Relaxed crystal structures

VO(AsO4) (Cc), relaxed in r2SCAN+rVV10:
{"group": "Cc", "cell": {"a": 7.474, "b": 6.953, "c": 7.354, "beta": 117.4}, "sites": [["V", "4a", 0, 0.2327, 0], ["As", "4a", 0.2076, 0.3635, 0.7082], ["O", "4a", 0.0409, 0.498, 0.0134], ["O", "4a", 0.0823, 0.2195, 0.7922], ["O", "4a", 0.1955, 0.17, 0.1981], ["O", "4a", 0.3188, 0.2191, 0.608], ["O", "4a", 0.3807, 0.4911, 0.906]]}

VO(AsO4) (P42/mbc), relaxed in r2SCAN+rVV10:
{"group": "P4_2/mbc", "cell": {"a": 9.027, "c": 8.99}, "sites": [["As", "4b", 0, 0, 0.25], ["As", "4d", 0, 0.5, 0.25], ["V", "8h", 0.1017, 0.2469, 0], ["O", "16i", 0.1198, 0.0962, 0.1439], ["O", "16i", -0.0089, 0.3485, 0.1429], ["O", "8h", 0.2581, 0.3213, 0]]}

VO(AsO4) (P21/c), relaxed in r2SCAN+rVV10:
{"group": "P2_1/c", "cell": {"a": 8.821, "b": 8.974, "c": 9.187, "beta": 92.62}, "sites": [["V", "4e", 0.0002, 0.1059, 0.2503], ["V", "4e", 0.4844, 0.2469, 0.4084], ["As", "4e", 0.2483, 0.5082, 0.0048], ["As", "4e", 0.2502, 0.514, 0.5167], ["O", "4e", 0.0233, 0.2341, 0.8163], ["O", "4e", 0.1069, 0.5243, 0.8757], ["O", "4e", 0.1272, 0.6225, 0.4197], ["O", "4e", 0.1611, 0.1039, 0.1259], ["O", "4e", 0.1796, 0.5393, 0.1684], ["O", "4e", 0.3227, 0.1636, 0.5079], ["O", "4e", 0.3498, 0.631, 0.6283], ["O", "4e", 0.3661, 0.0776, 0.9076], ["O", "4e", 0.3862, 0.6318, 0.969], ["O", "4e", 0.4693, 0.1684, 0.2565]]}

VO(AsO4) (P21/c), relaxed in r2SCAN+rVV10:
{"group": "P2_1/a", "cell": {"a": 18.77, "b": 8.175, "c": 4.76, "beta": 85.37}, "sites": [["V", "4e", 0.1228, 0.3667, 0.5423], ["V", "4e", 0.1327, 0.9082, 0.8284], ["As", "4e", 0.0296, 0.2518, 0.0406], ["As", "4e", 0.2255, 0.2178, -0.0044], ["O", "4e", 0.1322, 0.5354, 0.3948], ["O", "4e", 0.1286, 0.8808, 0.5058], ["O", "4e", 0.0867, 0.1148, -0.1263], ["O", "4e", 0.0539, 0.8072, 0.0118], ["O", "4e", 0.2179, 0.0326, 0.8462], ["O", "4e", 0.1881, 0.735, 0.9417], ["O", "4e", 0.0384, 0.2761, 0.3838], ["O", "4e", 0.0553, 0.4192, 0.848], ["O", "4e", 0.1749, 0.2195, 0.3056], ["O", "4e", 0.1986, 0.3661, 0.78]]}

VO(AsO4) (P-1), relaxed in r2SCAN+rVV10:
{"group": "P-1", "cell": {"a": 6.325, "b": 6.298, "c": 5.076, "alpha": 121.81, "beta": 103.71, "gamma": 90.1}, "sites": [["V", "2i", 0.2765, 0.3133, 0.1488], ["As", "2i", 0.7497, 0.2501, 0.0058], ["O", "2i", 0.2143, 0.1597, 0.7731], ["O", "2i", 0.5967, 0.4155, 0.263], ["O", "2i", 0.2455, 0.6408, 0.2328], ["O", "2i", 0.0085, 0.2849, 0.2282], ["O", "2i", 0.3574, 0.0585, 0.2308]]}
